Relaxed structures from a DFT study of WBr3 adsorbed on Si-terminated tetragonal WSi2(112)

They can include metastable forms and reference structures, such as a clean host or a free molecule. Learned potentials proposed many of the starting structures, and made any amorphous part.

A slab (Br3Si60W25), relaxed in rev-vdW-DF2 with the first 48 atoms held:
88
Lattice="12.8777 0 0 -3.2607 9.6582 0 0 0 25" pbc="T T F"
Si 3.079 3.092 6
Si 9.518 3.092 6
Si -0.154 6.311 6
Si 6.285 6.311 6
Si 3.051 9.531 6
Si 9.49 9.531 6
Si 5.51 2.3 6.67
Si 11.949 2.3 6.67
Si 2.276 5.519 6.67
Si 8.715 5.519 6.67
Si -0.957 8.739 6.67
Si 5.482 8.739 6.67
W 1.479 1.485 7.322
W 7.918 1.485 7.322
W 4.685 4.705 7.322
W 11.124 4.705 7.322
W 1.451 7.924 7.322
W 7.89 7.924 7.322
Si 3.887 0.671 7.973
Si 10.326 0.671 7.973
Si 0.654 3.89 7.973
Si 7.093 3.89 7.973
Si 3.86 7.109 7.973
Si 10.299 7.109 7.973
Si 3.085 3.098 8.643
Si 9.524 3.098 8.643
Si -0.148 6.317 8.643
Si 6.29 6.317 8.643
Si 3.057 9.537 8.643
Si 9.496 9.537 8.643
W 5.493 2.283 9.294
W 11.932 2.283 9.294
W 2.26 5.503 9.294
W 8.699 5.503 9.294
W -0.973 8.722 9.294
W 5.465 8.722 9.294
Si 1.462 1.468 9.946
Si 7.901 1.468 9.946
Si 4.668 4.688 9.946
Si 11.107 4.688 9.946
Si 1.435 7.907 9.946
Si 7.874 7.907 9.946
Si 3.893 0.676 10.616
Si 10.332 0.676 10.616
Si 0.66 3.896 10.616
Si 7.099 3.896 10.616
Si 3.866 7.115 10.616
Si 10.304 7.115 10.616
W 3.087 3.094 11.281
W 9.505 3.079 11.276
W -0.159 6.31 11.268
W 6.28 6.323 11.27
W 3.048 9.526 11.26
W 9.497 9.525 11.26
Si 5.503 2.3 11.873
Si 11.949 2.281 11.877
Si 2.269 5.52 11.871
Si 8.692 5.529 11.879
Si -0.964 8.742 11.871
Si 5.491 8.727 11.871
Si 7.907 1.468 12.573
Si 11.101 4.681 12.744
Si 1.447 1.452 12.805
Si 4.678 4.668 12.793
Si 1.436 7.896 12.751
Si 7.858 7.902 12.838
W 3.914 0.703 13.184
W 10.361 0.703 13.188
W 0.671 3.926 13.177
W 7.126 3.915 13.188
W 3.886 7.131 13.181
W 10.33 7.14 13.178
Si 3.06 3.051 13.895
Si -0.154 6.275 13.884
Si 6.275 6.277 13.895
Si 3.041 9.506 13.9
Si 9.482 9.516 13.887
Si 9.5 3.053 13.966
Si 11.977 2.379 14.376
Si 2.432 5.481 14.358
Si 8.902 5.459 14.367
Si -0.767 8.674 14.363
Si 5.634 2.228 14.457
Si 5.432 8.827 14.451
W 7.945 1.487 15.083
Br 5.794 2.118 16.817
Br 9.356 2.914 16.793
Br 5.327 9.008 16.811

A slab (Br3Si60W25), relaxed in rev-vdW-DF2 with the first 48 atoms held:
88
Lattice="12.8777 0 0 -3.2607 9.6582 0 0 0 25" pbc="T T F"
Si 3.079 3.092 6
Si 9.518 3.092 6
Si -0.154 6.311 6
Si 6.285 6.311 6
Si 3.051 9.531 6
Si 9.49 9.531 6
Si 5.51 2.3 6.67
Si 11.949 2.3 6.67
Si 2.276 5.519 6.67
Si 8.715 5.519 6.67
Si -0.957 8.739 6.67
Si 5.482 8.739 6.67
W 1.479 1.485 7.322
W 7.918 1.485 7.322
W 4.685 4.705 7.322
W 11.124 4.705 7.322
W 1.451 7.924 7.322
W 7.89 7.924 7.322
Si 3.887 0.671 7.973
Si 10.326 0.671 7.973
Si 0.654 3.89 7.973
Si 7.093 3.89 7.973
Si 3.86 7.109 7.973
Si 10.299 7.109 7.973
Si 3.085 3.098 8.643
Si 9.524 3.098 8.643
Si -0.148 6.317 8.643
Si 6.29 6.317 8.643
Si 3.057 9.537 8.643
Si 9.496 9.537 8.643
W 5.493 2.283 9.294
W 11.932 2.283 9.294
W 2.26 5.503 9.294
W 8.699 5.503 9.294
W -0.973 8.722 9.294
W 5.465 8.722 9.294
Si 1.462 1.468 9.946
Si 7.901 1.468 9.946
Si 4.668 4.688 9.946
Si 11.107 4.688 9.946
Si 1.435 7.907 9.946
Si 7.874 7.907 9.946
Si 3.893 0.676 10.616
Si 10.332 0.676 10.616
Si 0.66 3.896 10.616
Si 7.099 3.896 10.616
Si 3.866 7.115 10.616
Si 10.304 7.115 10.616
W 6.276 6.299 11.237
W 3.072 3.085 11.268
W 9.51 3.114 11.271
W -0.155 6.311 11.269
W 3.055 9.528 11.295
W 9.489 9.504 11.321
Si 5.503 2.295 11.867
Si 11.927 2.314 11.89
Si 2.265 5.521 11.873
Si 8.711 5.503 11.866
Si -0.977 8.725 11.895
Si 5.479 8.723 11.881
Si 7.844 7.907 12.584
Si 1.476 1.469 12.736
Si 4.67 4.669 12.699
Si 1.456 7.912 12.744
Si 7.918 1.458 12.775
Si 11.092 4.684 12.833
W 3.923 0.716 13.175
W 10.364 0.694 13.162
W 0.688 3.929 13.179
W 7.096 3.907 13.175
W 3.895 7.13 13.181
W 10.315 7.136 13.281
Si 3.074 3.037 13.892
Si 9.538 3.063 13.9
Si -0.113 6.293 13.86
Si 3.06 9.511 13.91
Si 9.484 9.535 14.018
Si 6.15 6.224 14.088
Si 8.546 5.6 14.332
Si -0.708 2.229 14.407
Si 5.639 2.28 14.362
Si 2.561 5.381 14.368
Si -0.742 8.708 14.391
Si 5.586 8.709 14.381
W 7.877 7.924 15.103
Br 10.219 6.795 16.146
Br 6.341 6.342 16.719
Br 8.115 9.642 16.994
